Relaxed structures from a DFT study of Al on Hf's site next to N on O's site in HfZrO4 (Pc)

They can include metastable forms and reference structures, such as a clean host or a free molecule. Learned potentials proposed many of the starting structures, and made any amorphous part.

A periodic cell (AlHf23NO95Zr24, charge -2), relaxed in DD-r2SCAN (20.5% exact exchange):
144
Lattice="-5.2573 -10.0683 5.0593 -5.2122 5.0342 -10.1186 5.2723 -5.0342 -10.1186" pbc="T T T"
Zr -0.104 -1.24 -17.637
O -1.48 -4.998 -16.619
O -1.351 0.139 -16.406
O -0.642 -2.272 -15.778
Hf -2.354 -6.13 -15.173
Hf -2.374 -1.23 -15.15
Al 0.273 -3.63 -14.842
N -1.128 -4.736 -14.031
O -3.83 -5.252 -13.932
O -3.789 -0.182 -13.938
O -1.165 0.215 -13.902
O -1.884 -7.192 -13.363
O -4.494 -2.869 -13.395
O -4.519 -7.919 -13.334
O 0.751 -2.805 -13.278
O -1.916 -2.084 -13.285
Zr -0.138 -6.097 -12.746
Zr -2.674 -3.893 -12.727
Zr -2.745 1.171 -12.657
Zr -2.73 -8.875 -12.636
Zr -5.352 -6.204 -12.644
Zr 2.525 -3.855 -12.631
Zr -0.128 -1.138 -12.61
O -3.992 -10.271 -11.352
O -1.388 -9.899 -11.366
O -3.962 -5.225 -11.387
O 1.271 -5.217 -11.39
O -1.346 -4.829 -11.379
O 3.888 -4.842 -11.354
O -3.987 -0.193 -11.4
O -1.375 0.21 -11.353
O -5.924 -2.189 -10.87
O -3.307 -7.893 -10.812
O -5.924 -7.223 -10.821
O -0.698 -7.212 -10.836
O -3.286 -2.858 -10.798
O 1.953 -2.86 -10.788
O -0.66 -2.153 -10.778
O -3.307 2.185 -10.845
Hf -2.448 -11.276 -10.103
Hf -5.036 -8.901 -10.108
Hf 0.178 -8.879 -10.127
Hf -2.401 -6.199 -10.133
Hf 2.833 -6.208 -10.109
Hf 0.217 -3.863 -10.12
Hf -5.01 -3.849 -10.118
Hf -2.421 -1.178 -10.108
Hf -5.037 1.159 -10.144
O -1.19 -9.878 -8.855
O -3.794 -5.229 -8.859
O 1.448 -5.219 -8.864
O -6.4 -4.862 -8.858
O -1.173 -4.845 -8.867
O -3.808 -0.167 -8.889
O -6.424 0.191 -8.931
O -3.802 -10.243 -8.842
O 4.076 -4.868 -8.826
O -1.184 0.184 -8.832
O -7.143 -2.199 -8.385
O -1.907 -12.219 -8.289
O -4.538 -7.909 -8.292
O 0.686 -7.903 -8.322
O -7.153 -7.195 -8.296
O -1.921 -7.187 -8.304
O 3.33 -7.196 -8.281
O -4.525 -2.876 -8.304
O 0.719 -2.883 -8.282
O -1.908 -2.156 -8.287
O -4.535 2.157 -8.322
Zr -0.135 -11.24 -7.583
Zr -2.756 -8.879 -7.578
Zr 2.477 -8.913 -7.602
Zr -5.381 -6.208 -7.577
Zr -0.133 -6.209 -7.591
Zr 2.501 -3.873 -7.572
Zr -7.984 -3.823 -7.553
Zr -2.766 -3.848 -7.585
Zr -0.138 -1.181 -7.572
Zr -5.381 -1.142 -7.567
Zr -2.823 1.145 -7.513
O -3.933 -0.305 -6.37
O -4.006 -10.243 -6.291
O 1.18 -10.225 -6.324
O -1.406 -9.883 -6.309
O -9.251 -5.232 -6.294
O -4.007 -5.226 -6.316
O 1.239 -5.222 -6.328
O -6.636 -4.874 -6.308
O -1.379 -4.848 -6.331
O -1.358 0.205 -6.293
O -0.703 -12.249 -5.751
O -3.329 -7.881 -5.757
O 1.908 -7.891 -5.778
O -0.713 -7.213 -5.782
O -8.574 -2.852 -5.765
O 1.938 -2.859 -5.756
O -5.956 -2.234 -5.811
O -0.696 -2.17 -5.759
O -5.942 -7.213 -5.737
O -3.288 -2.895 -5.738
O -3.413 2.12 -5.666
Hf 0.172 -8.896 -5.061
Hf -2.44 -6.191 -5.065
Hf 0.19 -3.863 -5.073
Hf -2.47 -1.14 -5.063
Hf 0.202 -13.932 -5.035
Hf -2.433 -11.241 -5.042
Hf -5.068 -8.897 -5.03
Hf -7.687 -6.217 -5.033
Hf -5.052 -3.854 -5.05
O -3.817 -10.257 -3.78
O -1.208 -9.877 -3.791
O -9.049 -5.222 -3.773
O -3.819 -5.227 -3.791
O -6.432 -4.851 -3.786
O -1.198 -4.842 -3.822
O -3.789 -0.068 -3.834
O -1.174 0.188 -3.782
O -1.92 -7.201 -3.266
O 0.693 -2.872 -3.252
O -4.53 -2.829 -3.285
O -1.92 -12.233 -3.23
O -4.548 -7.91 -3.232
O -7.189 -7.206 -3.201
O -1.934 -2.135 -3.222
Zr -0.142 -6.218 -2.555
Zr -2.768 -8.887 -2.519
Zr -5.412 -6.221 -2.512
Zr -2.791 -3.831 -2.537
Zr -0.142 -1.177 -2.519
O -1.386 -9.882 -1.254
O -4.039 -5.207 -1.265
O -1.397 -4.849 -1.302
O -4.003 -10.263 -1.242
O -3.351 -7.875 -0.73
O -5.983 -7.226 -0.688
O -3.327 -2.864 -0.69
O -0.716 -2.183 -0.708
Hf -2.436 -11.232 0.014
Hf -5.06 -8.903 0.014
Hf -2.44 -6.195 -0.02
O -3.839 -5.238 1.248
O -3.812 -10.242 1.277
O -4.565 -7.905 1.82

A periodic cell (AlHf23NO95Zr24, charge +3, net moment 1 μB), relaxed in r2SCAN:
144
Lattice="-5.2808 -10.1022 5.078 -5.2348 5.0511 -10.1561 5.2962 -5.0511 -10.1561" pbc="T T T"
Zr -0.091 -1.16 -17.771
O -1.369 -4.867 -16.492
O -1.33 0.244 -16.491
O -0.68 -2.179 -15.948
Hf -2.428 -6.253 -15.249
Hf 0.218 -3.846 -15.204
Hf -2.384 -1.161 -15.247
O -3.808 -5.255 -13.985
O -1.19 -4.86 -13.976
O -3.806 -0.191 -13.997
O -1.177 0.17 -13.964
O -4.526 -7.951 -13.428
O -1.891 -7.226 -13.437
O 0.718 -2.891 -13.391
O -1.931 -2.178 -13.395
O -4.534 -2.908 -13.336
Zr -5.38 -6.263 -12.756
Zr -2.74 -8.932 -12.691
Zr -0.108 -6.234 -12.712
Zr -2.745 -3.928 -12.748
Zr 2.517 -3.877 -12.685
Zr -0.127 -1.183 -12.685
Zr -2.746 1.178 -12.685
O -3.997 -10.292 -11.413
O -1.369 -9.909 -11.406
O -3.97 -5.277 -11.442
O 1.253 -5.255 -11.417
O 3.891 -4.902 -11.416
O -1.39 -4.839 -11.417
O -3.987 -0.258 -11.41
O -1.323 0.243 -11.401
O -0.673 -7.23 -10.884
O 1.919 -2.866 -10.857
O -0.788 -2.206 -10.87
O -3.3 -7.938 -10.844
O -3.318 2.154 -10.846
O -5.847 -7.097 -10.723
O -3.478 -2.771 -10.629
Hf -2.4 -6.254 -10.164
Hf 2.825 -6.239 -10.158
Al -5.204 -4.852 -10.187
Hf 0.199 -3.876 -10.165
Hf -2.419 -11.265 -10.149
Hf -5.046 -8.925 -10.137
Hf 0.167 -8.917 -10.146
Hf -2.327 -1.024 -10.08
Hf -5.044 1.155 -10.142
N -4.602 -3.015 -9.952
O -3.823 -10.306 -8.893
O -1.193 -9.918 -8.875
O -3.884 -5.318 -8.919
O 1.427 -5.253 -8.911
O -6.426 -4.948 -8.878
O -1.203 -4.863 -8.895
O 4.079 -4.869 -8.908
O -3.82 -0.166 -8.857
O -6.488 0.227 -8.874
O -1.165 0.22 -8.865
O -4.458 -2.754 -8.634
O -7.091 -2.194 -8.411
O -4.566 2.181 -8.352
O -1.913 -12.282 -8.332
O -4.568 -7.991 -8.279
O 0.701 -7.924 -8.322
O -7.207 -7.242 -8.298
O -1.917 -7.221 -8.33
O 3.331 -7.184 -8.318
O 0.713 -2.892 -8.34
O -1.891 -2.169 -8.324
Zr -0.156 -11.296 -7.583
Zr -2.765 -8.936 -7.617
Zr 2.477 -8.858 -7.575
Zr -0.131 -6.232 -7.611
Zr -7.999 -3.88 -7.628
Zr -2.72 -3.914 -7.633
Zr 2.495 -3.897 -7.647
Zr -0.117 -1.19 -7.59
Zr -5.441 -1.078 -7.574
Zr -2.772 1.226 -7.567
Zr -5.405 -6.298 -7.544
O 1.264 -5.241 -6.351
O -4.01 -10.312 -6.322
O 1.231 -10.285 -6.324
O -1.392 -9.908 -6.317
O -9.291 -5.269 -6.342
O -4.008 -5.221 -6.342
O -6.657 -4.869 -6.329
O -1.392 -4.852 -6.34
O -4.05 -0.149 -6.315
O -1.402 0.183 -6.327
O -3.39 -2.805 -5.942
O -0.72 -12.313 -5.781
O -3.32 -7.902 -5.781
O -8.611 -2.866 -5.831
O 1.951 -2.87 -5.806
O -5.984 -2.21 -5.848
O -0.7 -2.183 -5.779
O -3.341 2.206 -5.767
O 1.928 -7.913 -5.746
O -5.957 -7.227 -5.719
O -0.679 -7.206 -5.744
Hf 0.194 -14.006 -5.095
Hf -2.455 -11.284 -5.071
Hf -5.024 -8.915 -5.062
Hf 0.172 -8.927 -5.071
Hf -7.718 -6.23 -5.068
Hf -2.441 -6.229 -5.06
Hf -5.072 -3.878 -5.078
Hf 0.203 -3.854 -5.109
Hf -2.459 -1.176 -5.09
O -3.824 -10.299 -3.796
O -1.196 -9.922 -3.81
O -9.094 -5.24 -3.816
O -3.805 -5.228 -3.797
O -6.455 -4.856 -3.813
O -1.191 -4.82 -3.822
O -3.83 -0.185 -3.812
O -1.182 0.189 -3.814
O -4.524 -2.878 -3.284
O 0.712 -2.894 -3.282
O -1.947 -2.188 -3.29
O -1.925 -12.277 -3.23
O -4.523 -7.925 -3.244
O -7.206 -7.198 -3.23
O -1.865 -7.224 -3.234
Zr -0.08 -6.165 -2.688
Zr -2.754 -8.925 -2.53
Zr -5.413 -6.232 -2.54
Zr -2.769 -3.876 -2.498
Zr -0.161 -1.203 -2.549
O -4.031 -10.272 -1.24
O -1.376 -9.935 -1.242
O -4.067 -5.229 -1.232
O -1.358 -5.202 -1.221
O -0.772 -2.304 -0.778
O -3.225 -7.905 -0.704
O -5.958 -7.245 -0.711
O -3.341 -2.905 -0.689
Hf -2.519 -11.304 0.026
Hf -5.087 -8.923 0.012
Hf -2.618 -6.182 0.116
O -3.84 -10.284 1.28
O -3.889 -5.202 1.309
O -4.52 -7.886 1.774

A periodic cell (AlHf23NO95Zr24, charge +1, net moment 1 μB), relaxed in r2SCAN:
144
Lattice="-5.2808 -10.1022 5.078 -5.2348 5.0511 -10.1561 5.2962 -5.0511 -10.1561" pbc="T T T"
Zr -0.103 -1.176 -17.768
O -1.377 -4.858 -16.484
O -1.373 0.201 -16.484
O -0.647 -2.186 -15.944
Hf -2.411 -6.214 -15.221
Hf 0.231 -3.865 -15.223
Hf -2.409 -1.169 -15.233
O -3.792 -5.235 -13.957
O -1.135 -4.861 -13.966
O -3.792 -0.203 -13.962
O -1.17 0.181 -13.959
O 0.783 -2.836 -13.453
O -4.506 -7.938 -13.397
O -1.901 -7.225 -13.417
O -4.54 -2.886 -13.414
O -1.894 -2.187 -13.43
Zr -5.38 -6.24 -12.694
Zr -0.114 -6.237 -12.688
Zr -2.756 -3.865 -12.677
Zr 2.545 -3.874 -12.702
Zr -0.14 -1.194 -12.673
Zr -2.749 1.174 -12.689
Zr -2.723 -8.929 -12.65
O -4.046 -10.272 -11.374
O -1.364 -10.166 -11.378
O -4.026 -5.244 -11.403
O 1.248 -5.239 -11.407
O -1.388 -4.888 -11.408
O 3.893 -4.87 -11.429
O -4.016 -0.197 -11.403
O -1.385 0.175 -11.411
O -0.728 -7.321 -10.92
O -5.956 -7.221 -10.869
O 1.945 -2.861 -10.895
O -3.365 -2.846 -10.877
O -6.077 -2.23 -10.884
O -0.713 -2.223 -10.898
O -3.307 2.195 -10.854
O -3.31 -7.939 -10.84
Hf -2.567 -11.219 -10.056
Hf -5.098 -8.896 -10.141
Hf 0.199 -8.935 -10.133
Hf -2.438 -6.227 -10.149
Hf 2.836 -6.216 -10.147
Hf -5.076 -3.877 -10.146
Hf 0.207 -3.871 -10.14
Hf -2.426 -1.184 -10.139
Hf -5.028 1.192 -10.145
O -1.19 -9.925 -8.877
O -3.813 -5.233 -8.891
O 1.456 -5.236 -8.883
O -6.447 -4.858 -8.874
O -1.174 -4.879 -8.895
O 4.094 -4.858 -8.891
O -3.813 -0.197 -8.881
O -6.446 0.216 -8.883
O -1.157 0.179 -8.902
O -3.843 -10.258 -8.847
O -1.857 -12.302 -8.411
O -7.185 -2.153 -8.363
O -1.899 -2.19 -8.361
O -4.55 -7.922 -8.331
O 0.709 -7.933 -8.344
O -7.177 -7.235 -8.348
O -1.911 -7.219 -8.347
O 3.34 -7.204 -8.314
O -4.557 -2.874 -8.35
O 0.717 -2.869 -8.342
O -4.533 2.184 -8.333
Zr -0.109 -11.329 -7.613
Zr -2.751 -8.891 -7.581
Zr 2.491 -8.898 -7.585
Zr -5.4 -6.232 -7.605
Zr -0.128 -6.226 -7.61
Zr -2.759 -3.862 -7.619
Zr 2.488 -3.858 -7.613
Zr -8.004 -3.842 -7.569
Zr -5.393 -1.176 -7.599
Zr -2.741 1.167 -7.617
Zr -0.132 -1.148 -7.54
O -1.507 0.067 -6.412
O -4.027 -10.305 -6.313
O 1.233 -10.29 -6.325
O -1.391 -9.94 -6.33
O -9.276 -5.242 -6.287
O -4.021 -5.241 -6.331
O 1.242 -5.237 -6.329
O -6.65 -4.874 -6.306
O -1.39 -4.871 -6.335
O -4.072 -0.157 -6.319
O -0.708 -12.317 -5.8
O -3.327 -7.914 -5.804
O 1.925 -7.905 -5.783
O -0.709 -7.257 -5.801
O -5.967 -7.249 -5.787
O -8.607 -2.839 -5.786
O -3.347 -2.846 -5.815
O 1.917 -2.838 -5.799
O -5.987 -2.201 -5.81
O -0.707 -2.222 -5.769
O -3.21 2.207 -5.786
Hf 0.205 -13.983 -5.057
Hf -2.444 -11.293 -5.079
Hf -5.083 -8.939 -5.09
Hf 0.184 -8.933 -5.074
Hf -2.435 -6.233 -5.081
Hf -5.069 -3.863 -5.091
Hf 0.19 -3.888 -5.069
Hf -2.442 -1.173 -5.08
Hf -7.692 -6.23 -5.04
O -1.107 0.159 -3.873
O -3.817 -10.314 -3.771
O -1.202 -9.914 -3.806
O -9.064 -5.238 -3.765
O -3.814 -5.227 -3.816
O -1.196 -4.873 -3.805
O -6.444 -4.831 -3.79
O -3.792 -0.165 -3.801
O -4.509 -7.923 -3.35
O -1.914 -12.279 -3.269
O -1.931 -7.239 -3.272
O -4.542 -2.861 -3.288
O -7.117 -7.234 -3.225
O 0.7 -2.904 -3.243
O -1.921 -2.148 -3.229
Zr -2.791 -8.955 -2.57
Zr -5.318 -6.216 -2.614
Zr -0.155 -6.243 -2.535
Zr -2.774 -3.835 -2.53
Zr -0.132 -1.211 -2.495
O -4.03 -5.18 -1.263
O -1.379 -4.824 -1.25
O -1.445 -9.9 -1.249
O -4.087 -10.193 -1.129
N -4.997 -7.679 -0.793
O -3.582 -7.695 -0.81
O -3.353 -2.846 -0.693
O -0.712 -2.182 -0.675
Hf -2.469 -11.273 0.01
Hf -2.409 -6.104 0.035
Al -4.959 -9.212 0.373
O -3.816 -10.316 1.333
O -3.852 -5.245 1.282
O -4.559 -7.998 1.81

A periodic cell (AlHf23NO95Zr24, charge -2), relaxed in r2SCAN:
144
Lattice="-5.2808 -10.1022 5.078 -5.2348 5.0511 -10.1561 5.2962 -5.0511 -10.1561" pbc="T T T"
Zr -0.102 -1.244 -17.705
O -1.491 -5.017 -16.677
O -1.359 0.14 -16.463
O -0.645 -2.285 -15.84
Hf -2.365 -6.152 -15.23
Hf -2.379 -1.236 -15.209
Al 0.283 -3.649 -14.905
N -1.129 -4.753 -14.088
O -3.842 -5.274 -13.983
O -3.8 -0.186 -13.99
O -1.164 0.218 -13.953
O -4.541 -7.947 -13.385
O -1.895 -7.214 -13.412
O -4.516 -2.881 -13.446
O 0.752 -2.817 -13.329
O -1.925 -2.092 -13.339
Zr -0.137 -6.119 -12.795
Zr -2.683 -3.909 -12.78
Zr -2.741 -8.906 -12.684
Zr -5.375 -6.225 -12.692
Zr 2.539 -3.867 -12.678
Zr -0.126 -1.142 -12.659
Zr -2.755 1.174 -12.707
O -4.012 -10.305 -11.391
O -1.397 -9.931 -11.404
O -3.982 -5.243 -11.426
O 1.275 -5.236 -11.43
O 3.904 -4.858 -11.392
O -1.353 -4.845 -11.421
O -4.008 -0.195 -11.438
O -1.384 0.211 -11.391
O -3.322 -7.916 -10.85
O -5.95 -7.25 -10.858
O -0.701 -7.239 -10.872
O -5.95 -2.199 -10.909
O -3.321 2.195 -10.882
O -3.3 -2.864 -10.835
O 1.961 -2.867 -10.826
O -0.663 -2.164 -10.817
Hf 0.18 -8.908 -10.166
Hf -2.41 -6.22 -10.174
Hf -5.03 -3.861 -10.159
Hf 0.22 -3.876 -10.16
Hf -5.057 1.162 -10.184
Hf -2.456 -11.313 -10.143
Hf -5.057 -8.93 -10.147
Hf 2.847 -6.23 -10.149
Hf -2.429 -1.183 -10.147
O -6.446 0.194 -8.962
O -3.813 -10.28 -8.874
O -1.189 -9.908 -8.887
O -3.806 -5.249 -8.891
O 1.46 -5.239 -8.897
O -6.423 -4.876 -8.891
O -1.174 -4.858 -8.901
O 4.099 -4.882 -8.858
O -3.819 -0.171 -8.92
O -1.183 0.187 -8.863
O 0.686 -7.932 -8.353
O -7.178 -2.205 -8.417
O -4.559 2.161 -8.354
O -1.919 -12.257 -8.32
O -4.561 -7.937 -8.323
O -7.188 -7.218 -8.327
O -1.933 -7.208 -8.335
O 3.342 -7.218 -8.315
O -4.549 -2.886 -8.336
O 0.719 -2.895 -8.314
O -1.92 -2.16 -8.318
Zr -0.134 -11.278 -7.613
Zr -2.767 -8.909 -7.608
Zr 2.488 -8.942 -7.633
Zr -5.403 -6.229 -7.608
Zr -0.132 -6.229 -7.623
Zr -2.778 -3.861 -7.617
Zr 2.514 -3.886 -7.602
Zr -8.018 -3.836 -7.583
Zr -0.136 -1.186 -7.602
Zr -5.402 -1.144 -7.596
Zr -2.832 1.151 -7.545
O -1.389 -4.863 -6.352
O -3.963 -0.294 -6.382
O -4.026 -10.279 -6.31
O 1.182 -10.26 -6.343
O -1.416 -9.916 -6.328
O -9.295 -5.252 -6.314
O -4.027 -5.243 -6.336
O 1.241 -5.24 -6.349
O -6.669 -4.89 -6.328
O -1.37 0.205 -6.313
O -0.706 -12.293 -5.77
O -3.344 -7.904 -5.776
O 1.916 -7.916 -5.797
O -5.968 -7.241 -5.755
O -0.716 -7.24 -5.802
O -8.612 -2.86 -5.784
O -3.306 -2.897 -5.761
O 1.946 -2.865 -5.776
O -5.984 -2.244 -5.83
O -0.7 -2.181 -5.778
O -3.425 2.134 -5.687
Hf 0.205 -13.979 -5.056
Hf -2.442 -11.279 -5.063
Hf -5.089 -8.927 -5.051
Hf 0.173 -8.925 -5.082
Hf -7.72 -6.238 -5.054
Hf -2.45 -6.211 -5.086
Hf -5.073 -3.866 -5.071
Hf 0.192 -3.876 -5.095
Hf -2.48 -1.143 -5.085
O -3.828 -10.294 -3.793
O -1.208 -9.908 -3.805
O -9.084 -5.242 -3.786
O -3.831 -5.247 -3.805
O -6.456 -4.864 -3.8
O -1.199 -4.855 -3.836
O -3.802 -0.069 -3.848
O -1.175 0.192 -3.795
O -1.932 -7.223 -3.28
O 0.693 -2.885 -3.265
O -4.553 -2.84 -3.299
O -1.932 -12.272 -3.243
O -4.571 -7.938 -3.244
O -7.224 -7.228 -3.213
O -1.947 -2.139 -3.236
Zr -0.141 -6.239 -2.568
Zr -2.779 -8.916 -2.53
Zr -5.435 -6.241 -2.525
Zr -2.802 -3.843 -2.548
Zr -0.141 -1.181 -2.531
O -1.396 -9.915 -1.255
O -4.06 -5.225 -1.266
O -1.406 -4.865 -1.303
O -4.025 -10.297 -1.243
O -3.366 -7.899 -0.73
O -6.009 -7.253 -0.688
O -3.343 -2.87 -0.691
O -0.72 -2.195 -0.71
Hf -2.446 -11.269 0.013
Hf -5.082 -8.933 0.012
Hf -2.449 -6.216 -0.022
O -3.824 -10.279 1.283
O -3.851 -5.258 1.253
O -4.589 -7.933 1.826
